Relaxed point defects in SiNAlC (P3m1)

Each is one defect in a periodic cell, named by the atoms that it adds and removes. Nearby atoms may have rearranged, and its site needn't be the most stable one. Unless it was free, the lattice is the bulk crystal's, which may come from another functional.

One N vacancy (Al16C16N15Si16, charge -3), loosely relaxed in r2SCAN:
63
Lattice="7.7271 2.6767 -5.0218 -1.5454 8.0302 -5.0218 7.7271 2.6767 5.0218" pbc="T T T"
N 4.563 9.756 -8.288
N 7.75 9.848 -8.288
Al 6.182 9.028 -7.612
C 7.737 6.266 -5.664
C 4.651 6.239 -5.597
C 3.104 8.905 -5.607
C 6.181 8.925 -5.596
C 9.276 8.938 -5.627
C 10.812 11.595 -5.622
Si 9.26 7.155 -5.055
Si 7.728 9.835 -5.062
Si 12.349 12.502 -5.053
Si 7.78 4.438 -4.992
Si 3.109 7.13 -5.039
Si 6.219 7.123 -5.047
Si 4.629 9.809 -5.023
Si 10.813 9.821 -5.048
N 10.827 4.423 -3.271
N 9.292 7.255 -3.273
N 4.721 4.435 -3.232
N 1.585 4.484 -3.222
N 3.137 7.115 -3.231
N 6.256 7.074 -3.233
N 12.308 7.144 -3.207
N 4.648 9.769 -3.22
N 7.715 9.813 -3.245
N 10.809 9.828 -3.237
N 13.878 9.859 -3.209
Al 3.14 3.578 -2.584
Al 8.913 3.802 -2.647
Al 4.704 6.21 -2.58
Al 10.713 6.189 -2.593
Al 1.54 6.288 -2.597
Al 3.066 8.91 -2.593
Al 6.209 8.875 -2.583
Al 12.35 8.93 -2.577
Al 9.265 8.957 -2.579
Al 10.794 11.601 -2.581
Al 6.365 3.517 -2.542
Al 7.887 6.114 -2.547
C 1.597 0.866 -0.675
C 3.078 3.566 -0.587
C 9.286 3.564 -0.569
C 4.643 6.243 -0.566
C 10.816 6.25 -0.575
C 13.9 6.234 -0.642
C 6.181 8.938 -0.585
C 9.293 8.926 -0.581
C 6.111 3.542 -0.5
C 7.715 6.321 -0.506
Si 7.711 4.472 -0.139
Si 3.087 1.765 -0.023
Si 4.608 4.446 0.015
Si 10.803 4.457 -0.039
Si 12.395 7.116 -0.026
Si 6.182 7.171 0.012
Si 9.274 7.15 -0.003
Si 7.741 9.836 -0.022
N 7.703 4.478 1.744
N 10.817 4.479 1.777
Al 6.168 3.566 2.399
Al 9.247 3.588 2.384
Al 7.724 6.261 2.399

One N vacancy (Al16C16N15Si16, charge -1), loosely relaxed in r2SCAN:
63
Lattice="7.7271 2.6767 -5.0218 -1.5454 8.0302 -5.0218 7.7271 2.6767 5.0218" pbc="T T T"
N 4.661 9.859 -8.279
N 7.71 9.885 -8.24
Al 6.185 8.95 -7.604
C 4.638 6.246 -5.607
C 7.725 6.251 -5.647
C 3.092 8.925 -5.614
C 6.192 8.917 -5.598
C 9.276 8.913 -5.598
C 10.814 11.588 -5.602
Si 7.617 4.427 -5.088
Si 9.261 7.123 -5.057
Si 4.642 9.815 -5.067
Si 12.352 12.501 -5.073
Si 3.095 7.145 -5.046
Si 6.201 7.121 -5.041
Si -0.008 7.169 -5.033
Si 7.742 9.803 -5.016
Si 10.813 9.812 -5.04
N 4.677 4.468 -3.256
N 12.345 7.149 -3.262
N 4.647 9.785 -3.263
N 1.56 4.487 -3.223
N 10.809 4.461 -3.241
N 3.101 7.141 -3.234
N 6.232 7.081 -3.227
N 9.263 7.117 -3.244
N 7.725 9.797 -3.212
N 10.815 9.823 -3.231
N 13.894 9.837 -3.224
Al 6.337 3.661 -2.678
Al 3.119 3.585 -2.586
Al 4.656 6.242 -2.595
Al 10.808 6.238 -2.586
Al 1.536 6.279 -2.576
Al 3.088 8.926 -2.586
Al 6.194 8.889 -2.583
Al 9.265 8.911 -2.573
Al 12.362 8.924 -2.587
Al 10.834 11.628 -2.589
Al 9.222 3.668 -2.49
Al 7.789 6.118 -2.526
C 13.818 6.201 -0.712
C 1.533 0.9 -0.599
C 3.09 3.566 -0.59
C 6.182 3.57 -0.613
C 10.795 6.246 -0.574
C 4.639 6.253 -0.588
C 6.18 8.935 -0.583
C 9.273 8.938 -0.57
C 9.319 3.538 -0.504
C 7.72 6.292 -0.525
Si 7.744 4.47 -0.081
Si 3.074 1.779 -0.03
Si 4.636 4.461 -0.045
Si 10.828 4.458 0.001
Si 12.356 7.127 -0.046
Si 6.178 7.16 -0.009
Si 9.266 7.159 -0.004
N 7.721 4.463 1.757
N 10.829 4.48 1.803
Al 6.17 3.557 2.366
Al 9.261 3.576 2.423
Al 7.727 6.246 2.411

One N vacancy (Al16C16N15Si16, charge -2, atomic moments summing to 0.4 μB), relaxed in r2SCAN:
63
Lattice="7.7271 2.6767 -5.0218 -1.5454 8.0302 -5.0218 7.7271 2.6767 5.0218" pbc="T T T"
N 4.657 9.887 -8.262
N 7.732 9.87 -8.256
Al 6.188 8.978 -7.609
C 7.725 6.294 -5.688
C 4.642 6.243 -5.612
C 3.1 8.912 -5.609
C 6.185 8.936 -5.607
C 9.284 8.925 -5.603
C 10.833 11.601 -5.59
Si 6.199 7.143 -5.053
Si 9.255 7.133 -5.054
Si 12.372 12.523 -5.051
Si 7.698 4.502 -5.034
Si 3.102 7.134 -5.041
Si 0.003 7.168 -5.042
Si 4.634 9.81 -5.034
Si 7.742 9.811 -5.03
Si 10.822 9.818 -5.04
N 4.612 4.442 -3.261
N 6.212 7.126 -3.262
N 9.238 7.116 -3.256
N 10.856 4.437 -3.247
N 1.551 4.481 -3.241
N 3.118 7.128 -3.229
N 12.328 7.149 -3.229
N 4.655 9.789 -3.228
N 7.726 9.798 -3.225
N 10.809 9.828 -3.232
N 13.882 9.85 -3.238
Al 3.094 3.58 -2.583
Al 6.29 3.713 -2.569
Al 7.72 5.952 -2.614
Al 4.698 6.212 -2.6
Al 10.766 6.215 -2.597
Al 1.546 6.271 -2.584
Al 3.105 8.912 -2.575
Al 6.203 8.886 -2.584
Al 9.254 8.895 -2.581
Al 12.356 8.931 -2.585
Al 10.835 11.636 -2.584
Al 9.204 3.684 -2.528
C 13.878 6.24 -0.651
C 1.556 0.895 -0.621
C 3.082 3.565 -0.585
C 4.64 6.244 -0.586
C 10.804 6.24 -0.593
C 7.723 6.275 -0.557
C 6.186 8.936 -0.581
C 9.28 8.929 -0.578
C 6.144 3.546 -0.533
C 9.321 3.54 -0.515
Si 7.728 4.459 -0.102
Si 3.09 1.774 -0.024
Si 4.624 4.455 -0.013
Si 10.826 4.456 -0.008
Si 6.186 7.149 -0.027
Si 9.263 7.142 -0.028
Si 12.358 7.124 -0.035
N 7.72 4.467 1.758
N 10.828 4.479 1.796
Al 6.174 3.569 2.396
Al 9.264 3.575 2.411
Al 7.718 6.258 2.388

One N vacancy (Al16C16N15Si16, charge -4, atomic moments summing to 0.4 μB), loosely relaxed in r2SCAN:
63
Lattice="7.7271 2.6767 -5.0218 -1.5454 8.0302 -5.0218 7.7271 2.6767 5.0218" pbc="T T T"
N 4.558 9.79 -8.29
N 7.8 9.808 -8.281
Al 6.185 9.076 -7.619
C 7.723 6.284 -5.674
C 4.65 6.239 -5.61
C 3.103 8.904 -5.609
C 6.186 8.946 -5.608
C 9.284 8.932 -5.619
C 10.822 11.592 -5.616
Si 6.21 7.147 -5.054
Si 3.116 7.128 -5.037
Si 9.247 7.146 -5.049
Si 0.018 7.159 -5.031
Si 4.632 9.82 -5.033
Si 7.739 9.831 -5.041
Si 10.819 9.819 -5.047
Si 12.35 12.516 -5.049
Si 7.728 4.469 -4.892
N 4.644 4.421 -3.258
N 10.883 4.401 -3.263
N 6.227 7.151 -3.259
N 9.259 7.241 -3.273
N 1.577 4.467 -3.229
N 3.159 7.102 -3.229
N 12.29 7.143 -3.215
N 4.657 9.787 -3.227
N 7.721 9.821 -3.225
N 10.807 9.829 -3.238
N 13.871 9.874 -3.216
Al 3.121 3.568 -2.578
Al 6.424 3.632 -2.602
Al 9.001 3.748 -2.597
Al 7.813 6.003 -2.608
Al 4.753 6.182 -2.593
Al 10.672 6.163 -2.599
Al 1.572 6.262 -2.59
Al 3.103 8.895 -2.587
Al 6.206 8.898 -2.578
Al 9.262 8.941 -2.578
Al 12.349 8.93 -2.585
Al 10.806 11.611 -2.581
C 13.88 6.235 -0.653
C 1.569 0.881 -0.627
C 3.074 3.563 -0.578
C 4.645 6.242 -0.573
C 10.802 6.237 -0.586
C 6.183 8.943 -0.578
C 9.298 8.928 -0.583
C 6.115 3.543 -0.524
C 9.316 3.548 -0.531
C 7.716 6.316 -0.529
Si 7.717 4.468 -0.175
Si 3.087 1.762 -0.01
Si 4.615 4.443 0.005
Si 10.813 4.45 -0.019
Si 9.266 7.142 -0.014
Si 12.373 7.112 -0.033
Si 6.188 7.166 0.002
N 7.698 4.481 1.739
N 10.813 4.471 1.796
Al 6.158 3.576 2.395
Al 9.233 3.596 2.414
Al 7.712 6.265 2.396

One C vacancy (Al16C15N16Si16, charge -4), relaxed in r2SCAN:
63
Lattice="7.7271 2.6767 -5.0218 -1.5454 8.0302 -5.0218 7.7271 2.6767 5.0218" pbc="T T T"
N 4.654 9.828 -8.258
N 7.734 9.808 -8.299
Al 6.208 8.962 -7.577
C 4.648 6.242 -5.602
C 7.729 6.253 -5.617
C 3.095 8.911 -5.617
C 6.173 8.899 -5.591
C 9.286 8.902 -5.596
C 10.847 11.603 -5.598
Si 7.717 10.109 -5.162
Si 7.741 4.456 -5.058
Si 3.095 7.139 -5.053
Si 9.272 7.147 -5.05
Si 4.646 9.821 -5.059
Si 10.801 9.828 -5.062
Si 12.358 12.493 -5.05
Si 6.193 7.15 -5.045
N 7.719 4.47 -3.277
N 10.83 4.464 -3.277
N 1.549 4.475 -3.238
N 4.652 4.471 -3.231
N 3.095 7.139 -3.239
N 6.184 7.124 -3.231
N 9.273 7.122 -3.236
N 12.338 7.143 -3.23
N 4.629 9.81 -3.238
N 7.727 9.78 -3.205
N 10.821 9.816 -3.238
N 13.895 9.839 -3.23
Al 3.098 3.558 -2.604
Al 6.22 3.577 -2.554
Al 4.64 6.247 -2.576
Al 7.742 6.215 -2.554
Al 10.8 6.208 -2.555
Al 1.525 6.27 -2.561
Al 3.063 8.932 -2.562
Al 6.197 8.927 -2.603
Al 9.255 8.92 -2.609
Al 12.362 8.927 -2.585
Al 10.814 11.62 -2.609
Al 9.272 3.573 -2.255
C 1.546 0.896 -0.639
C 3.081 3.568 -0.593
C 6.15 3.569 -0.571
C 4.64 6.247 -0.576
C 13.906 6.246 -0.595
C 7.715 6.28 -0.572
C 10.837 6.269 -0.569
C 6.181 8.937 -0.592
C 9.288 8.929 -0.596
Si 7.99 4.313 -0.136
Si 10.562 4.328 -0.139
Si 3.079 1.776 -0.037
Si 4.637 4.451 -0.024
Si 6.194 7.147 -0.024
Si 9.276 7.132 -0.037
Si 12.361 7.128 -0.023
Si 7.732 9.835 -0.037
N 7.69 4.486 1.822
N 10.851 4.483 1.816
Al 9.272 3.572 2.308
Al 6.185 3.581 2.411
Al 7.722 6.241 2.412

One C vacancy (Al16C15N16Si16, charge +2), loosely relaxed in r2SCAN:
63
Lattice="7.7271 2.6767 -5.0218 -1.5454 8.0302 -5.0218 7.7271 2.6767 5.0218" pbc="T T T"
N 4.63 9.815 -8.263
N 7.725 9.814 -8.249
Al 6.174 8.917 -7.623
C 7.733 6.248 -5.606
C 4.63 6.253 -5.612
C 3.091 8.927 -5.606
C 6.173 8.935 -5.622
C 9.285 8.937 -5.619
C 10.814 11.587 -5.619
Si 7.723 4.466 -5.057
Si 3.087 7.143 -5.043
Si 6.186 7.125 -5.041
Si 9.273 7.134 -5.04
Si 7.729 9.694 -5.01
Si 4.626 9.812 -5.037
Si 10.832 9.81 -5.036
Si 12.369 12.498 -5.04
N 7.728 9.832 -3.251
N 1.546 4.467 -3.238
N 4.636 4.461 -3.241
N 7.722 4.468 -3.226
N 10.821 4.469 -3.227
N 3.092 7.141 -3.24
N 6.185 7.144 -3.242
N 9.273 7.148 -3.241
N 12.372 7.138 -3.241
N 4.635 9.816 -3.239
N 10.822 9.816 -3.239
N 13.916 9.812 -3.241
Al 9.272 3.572 -2.751
Al 3.089 3.588 -2.584
Al 6.174 3.566 -2.597
Al 1.555 6.249 -2.599
Al 4.636 6.249 -2.592
Al 7.728 6.26 -2.597
Al 10.821 6.26 -2.601
Al 3.096 8.917 -2.599
Al 6.167 8.92 -2.584
Al 9.29 8.925 -2.58
Al 12.369 8.923 -2.591
Al 10.828 11.588 -2.58
C 1.545 0.896 -0.574
C 3.1 3.576 -0.587
C 6.191 3.56 -0.595
C 4.642 6.245 -0.589
C 7.743 6.247 -0.595
C 13.911 6.245 -0.584
C 10.804 6.252 -0.6
C 6.182 8.915 -0.587
C 9.271 8.926 -0.584
Si 3.097 1.789 -0.036
Si 4.63 4.474 -0.02
Si 7.62 4.527 0.014
Si 10.926 4.525 0.012
Si 6.169 7.142 -0.02
Si 12.379 7.146 -0.018
Si 9.272 7.154 -0.015
Si 7.728 9.812 -0.036
N 7.741 4.456 1.772
N 10.806 4.458 1.771
Al 6.173 3.559 2.441
Al 7.734 6.263 2.441
Al 9.274 3.572 2.451

One C vacancy (Al16C15N16Si16, charge -2), loosely relaxed in r2SCAN:
63
Lattice="7.7271 2.6767 -5.0218 -1.5454 8.0302 -5.0218 7.7271 2.6767 5.0218" pbc="T T T"
N 4.619 9.827 -8.257
N 7.736 9.841 -8.263
Al 6.188 8.97 -7.603
C 3.139 8.933 -5.65
C 7.744 6.247 -5.589
C 4.654 6.258 -5.607
C 9.332 8.847 -5.605
C 6.258 8.99 -5.599
C 10.755 11.567 -5.619
Si 9.317 7.103 -5.052
Si 3.109 7.162 -5.057
Si 4.686 9.842 -5.051
Si 10.826 9.807 -5.064
Si 7.727 4.453 -5.045
Si 6.218 7.168 -5.038
Si 7.898 9.884 -4.973
Si 12.284 12.486 -5.047
N 1.535 4.476 -3.24
N 4.638 4.455 -3.24
N 7.743 4.462 -3.24
N 3.1 7.144 -3.248
N 6.183 7.134 -3.233
N 9.289 7.115 -3.243
N 12.36 7.146 -3.248
N 4.648 9.82 -3.238
N 10.819 9.799 -3.245
N 13.9 9.852 -3.219
N 7.731 9.743 -3.149
Al 3.077 3.517 -2.663
Al 10.77 11.608 -2.654
Al 6.201 3.577 -2.582
Al 4.636 6.238 -2.592
Al 7.741 6.241 -2.569
Al 10.824 6.224 -2.569
Al 1.547 6.259 -2.577
Al 3.082 8.929 -2.575
Al 6.174 8.911 -2.559
Al 9.29 8.896 -2.565
Al 12.365 8.93 -2.589
Al 9.37 3.627 -2.545
C 1.546 0.903 -0.601
C 3.138 3.558 -0.636
C 6.271 3.598 -0.578
C 4.661 6.249 -0.586
C 10.77 6.237 -0.599
C 13.888 6.24 -0.577
C 7.697 6.339 -0.577
C 6.147 8.96 -0.562
C 9.283 8.955 -0.572
Si 10.288 4.122 -0.224
Si 3.127 1.787 -0.083
Si 4.679 4.466 -0.037
Si 7.859 4.566 0.046
Si 12.327 7.105 -0.031
Si 6.168 7.18 -0.012
Si 9.278 7.161 -0.034
Si 7.721 9.843 -0.023
N 3.158 1.816 1.687
N 10.757 4.421 1.756
N 7.667 4.507 1.876
Al 6.16 3.576 2.449
Al 9.245 3.556 2.399
Al 7.719 6.277 2.461

One C vacancy (Al16C15N16Si16, charge -3, atomic moments summing to 0.5 μB), loosely relaxed in r2SCAN:
63
Lattice="7.7271 2.6767 -5.0218 -1.5454 8.0302 -5.0218 7.7271 2.6767 5.0218" pbc="T T T"
N 4.64 9.826 -8.26
N 7.733 9.821 -8.286
Al 6.198 8.961 -7.593
C 4.649 6.246 -5.604
C 7.735 6.251 -5.606
C 3.114 8.921 -5.624
C 6.214 8.945 -5.599
C 9.305 8.882 -5.603
C 10.809 11.588 -5.606
Si 7.735 4.454 -5.056
Si 3.1 7.147 -5.054
Si 9.289 7.132 -5.051
Si 4.665 9.832 -5.056
Si 10.815 9.82 -5.062
Si 7.83 10.025 -5.079
Si 12.329 12.489 -5.051
Si 6.205 7.162 -5.044
N 7.727 4.465 -3.263
N 10.839 4.468 -3.293
N 1.542 4.474 -3.239
N 4.645 4.466 -3.236
N 3.097 7.141 -3.243
N 6.182 7.13 -3.235
N 9.278 7.122 -3.24
N 12.346 7.142 -3.237
N 4.634 9.816 -3.239
N 7.728 9.768 -3.191
N 10.82 9.81 -3.24
N 13.897 9.841 -3.228
Al 3.09 3.547 -2.618
Al 6.207 3.576 -2.571
Al 4.638 6.244 -2.584
Al 7.738 6.228 -2.566
Al 10.807 6.212 -2.564
Al 1.534 6.264 -2.572
Al 3.068 8.931 -2.567
Al 6.187 8.922 -2.588
Al 9.268 8.913 -2.592
Al 12.362 8.926 -2.587
Al 10.802 11.614 -2.619
Al 9.296 3.586 -2.383
C 1.546 0.898 -0.627
C 3.104 3.565 -0.604
C 6.203 3.584 -0.578
C 4.648 6.247 -0.581
C 10.801 6.234 -0.582
C 13.897 6.242 -0.588
C 7.706 6.302 -0.579
C 6.168 8.945 -0.582
C 9.284 8.938 -0.587
Si 3.096 1.779 -0.052
Si 10.466 4.236 -0.132
Si 7.931 4.443 -0.059
Si 4.656 4.457 -0.028
Si 9.277 7.141 -0.036
Si 12.343 7.111 -0.027
Si 6.181 7.16 -0.022
Si 7.726 9.839 -0.035
N 7.679 4.493 1.836
N 10.825 4.464 1.81
Al 9.264 3.569 2.343
Al 6.174 3.578 2.428
Al 7.72 6.253 2.431

One Si vacancy (Al16C16N16Si15, charge -4), relaxed in r2SCAN:
63
Lattice="7.7271 2.6767 -5.0218 -1.5454 8.0302 -5.0218 7.7271 2.6767 5.0218" pbc="T T T"
N 4.628 9.799 -8.261
N 7.736 9.792 -8.26
Al 6.183 8.925 -7.606
C 7.721 6.445 -5.674
C 4.633 6.246 -5.602
C 3.138 8.926 -5.591
C 9.305 8.939 -5.594
C 6.168 8.967 -5.604
C 10.818 11.56 -5.593
Si 6.223 7.14 -5.076
Si 9.227 7.124 -5.07
Si 7.738 9.815 -5.052
Si 12.351 12.535 -5.07
Si 3.093 7.135 -5.05
Si 4.646 9.837 -5.038
Si 10.819 9.813 -5.039
N 1.548 4.449 -3.237
N 4.613 4.462 -3.242
N 10.841 4.462 -3.237
N 3.087 7.139 -3.232
N 6.168 7.154 -3.243
N 9.281 7.15 -3.239
N 12.352 7.155 -3.245
N 4.647 9.816 -3.237
N 7.724 9.801 -3.246
N 10.814 9.815 -3.222
N 13.887 9.813 -3.245
N 7.729 4.458 -2.956
Al 3.088 3.565 -2.583
Al 6.214 3.588 -2.639
Al 9.241 3.585 -2.636
Al 1.535 6.229 -2.571
Al 4.644 6.239 -2.606
Al 7.725 6.205 -2.639
Al 10.815 6.24 -2.584
Al 3.099 8.937 -2.571
Al 6.183 8.925 -2.583
Al 9.262 8.92 -2.566
Al 12.363 8.921 -2.571
Al 10.813 11.607 -2.566
C 1.729 0.784 -0.657
C 13.732 6.149 -0.652
C 3.089 3.565 -0.583
C 6.149 3.57 -0.58
C 9.297 3.553 -0.58
C 4.636 6.244 -0.591
C 10.771 6.232 -0.582
C 7.708 6.271 -0.58
C 6.182 8.923 -0.584
C 9.291 8.878 -0.568
Si 7.722 4.463 -0.076
Si 12.38 7.099 -0.054
Si 3.068 1.748 -0.049
Si 10.821 4.449 -0.03
Si 4.627 4.454 -0.026
Si 6.181 7.147 -0.026
Si 9.257 7.116 -0.016
Si 7.745 9.85 -0.05
N 7.725 4.461 1.756
N 10.826 4.468 1.776
Al 6.192 3.58 2.499
Al 9.26 3.574 2.493
Al 7.721 6.229 2.499

One Si vacancy (Al16C16N16Si15, charge -3, atomic moments summing to 0.5 μB), relaxed in r2SCAN:
63
Lattice="7.7271 2.6767 -5.0218 -1.5454 8.0302 -5.0218 7.7271 2.6767 5.0218" pbc="T T T"
N 4.632 9.808 -8.258
N 7.735 9.795 -8.261
Al 6.187 8.93 -7.608
C 7.707 6.443 -5.686
C 4.629 6.248 -5.602
C 3.136 8.923 -5.593
C 9.292 8.925 -5.604
C 6.175 8.955 -5.606
C 10.824 11.579 -5.604
Si 6.19 7.145 -5.055
Si 7.736 9.815 -5.051
Si 3.089 7.137 -5.049
Si 9.251 7.109 -5.049
Si 4.644 9.828 -5.039
Si 10.822 9.811 -5.04
Si 12.376 12.521 -5.048
N 1.55 4.45 -3.235
N 4.617 4.464 -3.237
N 10.837 4.461 -3.24
N 3.088 7.138 -3.233
N 9.275 7.142 -3.236
N 6.168 7.15 -3.238
N 12.35 7.153 -3.242
N 4.647 9.814 -3.236
N 7.725 9.8 -3.248
N 10.813 9.816 -3.227
N 13.888 9.816 -3.242
N 7.718 4.464 -2.98
Al 3.088 3.562 -2.58
Al 6.213 3.592 -2.611
Al 9.235 3.589 -2.643
Al 1.536 6.235 -2.583
Al 4.64 6.241 -2.596
Al 7.721 6.204 -2.612
Al 10.812 6.234 -2.587
Al 3.094 8.933 -2.583
Al 6.185 8.925 -2.581
Al 9.261 8.92 -2.567
Al 12.36 8.922 -2.575
Al 10.813 11.608 -2.567
C 1.716 0.792 -0.653
C 13.726 6.161 -0.664
C 3.092 3.56 -0.581
C 6.154 3.565 -0.569
C 9.298 3.552 -0.583
C 4.637 6.244 -0.588
C 10.785 6.233 -0.584
C 7.716 6.269 -0.57
C 6.188 8.923 -0.582
C 9.293 8.881 -0.571
Si 7.728 4.459 -0.075
Si 3.069 1.743 -0.048
Si 4.629 4.454 -0.023
Si 10.821 4.451 -0.029
Si 6.183 7.145 -0.023
Si 9.263 7.122 -0.017
Si 12.36 7.125 -0.032
Si 7.75 9.852 -0.048
N 7.733 4.456 1.758
N 10.828 4.468 1.774
Al 6.193 3.583 2.453
Al 9.271 3.568 2.491
Al 7.719 6.226 2.454

One interstitial N atom (Al16C16N17Si16, charge +1), loosely relaxed in r2SCAN:
65
Lattice="7.7271 2.6767 -5.0218 -1.5454 8.0302 -5.0218 7.7271 2.6767 5.0218" pbc="T T T"
N 4.534 9.895 -8.373
N 7.759 9.84 -8.295
Al 6.117 9.03 -7.953
N 5.743 9.373 -6.159
C 10.814 11.627 -5.662
C 4.649 6.29 -5.595
C 7.758 6.251 -5.604
C 2.987 8.939 -5.627
C 9.402 8.93 -5.616
C 6.584 8.74 -5.371
Si 7.726 4.452 -5.059
Si 4.411 9.935 -5.131
Si 10.889 9.86 -5.055
Si 12.32 12.548 -5.122
Si 3.089 7.165 -5.044
Si 9.304 7.154 -5.038
Si 7.984 9.868 -4.98
Si 6.213 6.987 -4.906
N 4.624 4.494 -3.255
N 4.663 9.813 -3.347
N 13.922 9.858 -3.255
N 1.55 4.484 -3.233
N 7.729 4.461 -3.246
N 10.804 4.488 -3.243
N 3.101 7.159 -3.25
N 9.278 7.159 -3.237
N 12.357 7.18 -3.238
N 7.776 9.835 -3.205
N 10.842 9.852 -3.244
N 6.197 7.101 -3.149
Al 3.092 3.59 -2.593
Al 6.163 3.604 -2.606
Al 9.271 3.568 -2.58
Al 7.767 6.233 -2.555
Al 1.561 6.265 -2.599
Al 4.619 6.25 -2.559
Al 10.824 6.269 -2.589
Al 3.085 8.937 -2.632
Al 6.201 8.929 -2.594
Al 9.322 8.929 -2.567
Al 12.388 8.972 -2.579
Al 10.794 11.633 -2.612
C 1.527 0.911 -0.605
C 3.094 3.589 -0.587
C 9.289 3.565 -0.58
C 6.126 3.658 -0.599
C 7.758 6.246 -0.576
C 4.665 6.29 -0.581
C 10.822 6.275 -0.594
C 13.901 6.288 -0.64
C 9.295 8.93 -0.587
C 6.184 8.955 -0.573
Si 7.761 9.843 -0.06
Si 3.034 1.814 -0.024
Si 4.605 4.529 -0.016
Si 7.728 4.462 -0.024
Si 10.826 4.499 -0.043
Si 6.212 7.141 -0.048
Si 9.283 7.152 -0.017
Si 12.356 7.161 -0.038
N 7.728 4.483 1.773
N 10.805 4.491 1.761
Al 6.183 3.598 2.386
Al 9.274 3.61 2.43
Al 7.728 6.278 2.425

One interstitial N atom (Al16C16N17Si16, charge +3), loosely relaxed in r2SCAN:
65
Lattice="7.7271 2.6767 -5.0218 -1.5454 8.0302 -5.0218 7.7271 2.6767 5.0218" pbc="T T T"
N 7.744 9.826 -8.276
N 4.536 9.839 -8.155
Al 6.186 8.953 -7.588
C 4.701 6.209 -5.599
C 7.76 6.236 -5.6
C 6.197 8.914 -5.572
C 9.275 8.922 -5.589
C 10.627 11.572 -5.605
C 3.132 8.916 -5.546
Si 7.743 9.83 -5.054
Si 7.905 4.501 -5.012
Si 3.156 7.143 -4.998
Si 6.227 7.11 -5.037
Si 9.292 7.15 -5.023
Si 0.249 7.223 -5.033
Si 4.65 9.823 -5.047
Si 10.789 9.809 -5.001
Si 4.426 4.541 -4.94
Si 11.755 12.624 -4.763
N 1.557 4.476 -3.219
N 4.638 4.471 -3.214
N 7.727 4.461 -3.239
N 10.83 4.482 -3.209
N 3.117 7.142 -3.205
N 6.201 7.123 -3.223
N 9.281 7.144 -3.219
N 12.382 7.154 -3.191
N 4.642 9.807 -3.235
N 7.77 9.847 -3.235
N 10.825 9.826 -3.206
N 13.912 9.867 -3.23
Al 6.227 8.929 -2.832
Al 9.285 3.582 -2.578
Al 1.565 6.249 -2.557
Al 7.75 6.256 -2.566
Al 10.824 6.26 -2.578
Al 3.087 8.931 -2.583
Al 9.296 8.918 -2.572
Al 12.376 8.942 -2.583
Al 3.071 3.57 -2.531
Al 6.189 3.617 -2.509
Al 4.649 6.281 -2.537
Al 10.746 11.56 -2.469
C 14.365 5.932 -0.668
C 1.672 0.935 -0.576
C 9.2 3.574 -0.59
C 10.789 6.227 -0.569
C 4.635 6.302 -0.552
C 7.723 6.283 -0.57
C 9.393 8.92 -0.57
C 6.444 9.011 -0.617
N 5.484 9.941 -0.599
C 3.123 3.601 -0.549
C 6.174 3.598 -0.532
Si 3.165 1.83 0.021
Si 10.676 4.449 0
Si 4.64 4.5 0.007
Si 7.711 4.492 -0.01
Si 6.186 7.145 0.003
Si 9.26 7.162 0.011
N 7.748 4.495 1.798
N 10.813 4.479 1.8
Al 6.216 3.571 2.292
Al 7.738 6.275 2.444
Al 9.285 3.592 2.452

One interstitial N atom (Al16C16N17Si16, charge -1), loosely relaxed in r2SCAN:
65
Lattice="7.7271 2.6767 -5.0218 -1.5454 8.0302 -5.0218 7.7271 2.6767 5.0218" pbc="T T T"
N 4.596 9.842 -8.338
Al 6.261 8.995 -8.087
N 6.741 9.298 -6.448
C 4.628 6.246 -5.591
C 7.706 6.28 -5.588
C 3.052 8.947 -5.591
C 9.314 8.946 -5.568
C 10.798 11.611 -5.614
C 6.061 8.884 -5.215
Si 7.723 4.48 -5.054
Si 7.716 9.837 -5.098
Si 12.33 12.527 -5.109
Si 3.082 7.151 -5.044
Si 9.266 7.172 -5.039
Si 10.832 9.835 -5.033
Si 6.148 7.097 -4.947
Si 4.551 9.844 -4.944
N 0.145 7.24 -3.458
N 13.898 9.806 -3.311
N 1.53 4.492 -3.237
N 4.634 4.467 -3.23
N 7.724 4.454 -3.241
N 10.781 4.488 -3.235
N 3.083 7.145 -3.237
N 6.168 7.094 -3.155
N 9.263 7.149 -3.238
N 12.344 7.176 -3.232
N 4.561 9.86 -3.151
N 7.789 9.879 -3.207
N 10.849 9.853 -3.231
Al 6.202 8.96 -2.698
Al 9.243 3.526 -2.553
Al 3.081 3.601 -2.577
Al 6.191 3.55 -2.577
Al 4.606 6.242 -2.567
Al 7.738 6.234 -2.577
Al 1.488 6.279 -2.561
Al 10.806 6.262 -2.581
Al 3.036 8.927 -2.574
Al 9.298 8.948 -2.625
Al 12.376 8.963 -2.577
Al 10.831 11.629 -2.578
C 1.529 0.956 -0.653
C 9.308 8.919 -0.652
C 3.082 3.595 -0.576
C 6.174 3.574 -0.568
C 7.74 6.25 -0.598
C 4.632 6.258 -0.591
C 10.82 6.268 -0.578
C 13.9 6.285 -0.596
C 6.188 8.949 -0.594
C 9.296 3.632 -0.544
Si 7.792 9.875 -0.163
Si 6.188 7.126 -0.086
Si 3.054 1.812 -0.023
Si 4.626 4.484 -0.018
Si 7.733 4.475 -0.012
Si 10.821 4.498 -0.006
Si 9.27 7.16 -0.032
Si 12.355 7.151 -0.016
N 7.709 4.501 1.789
N 10.842 4.508 1.794
Al 6.163 3.618 2.446
Al 9.281 3.622 2.396
Al 7.701 6.3 2.447
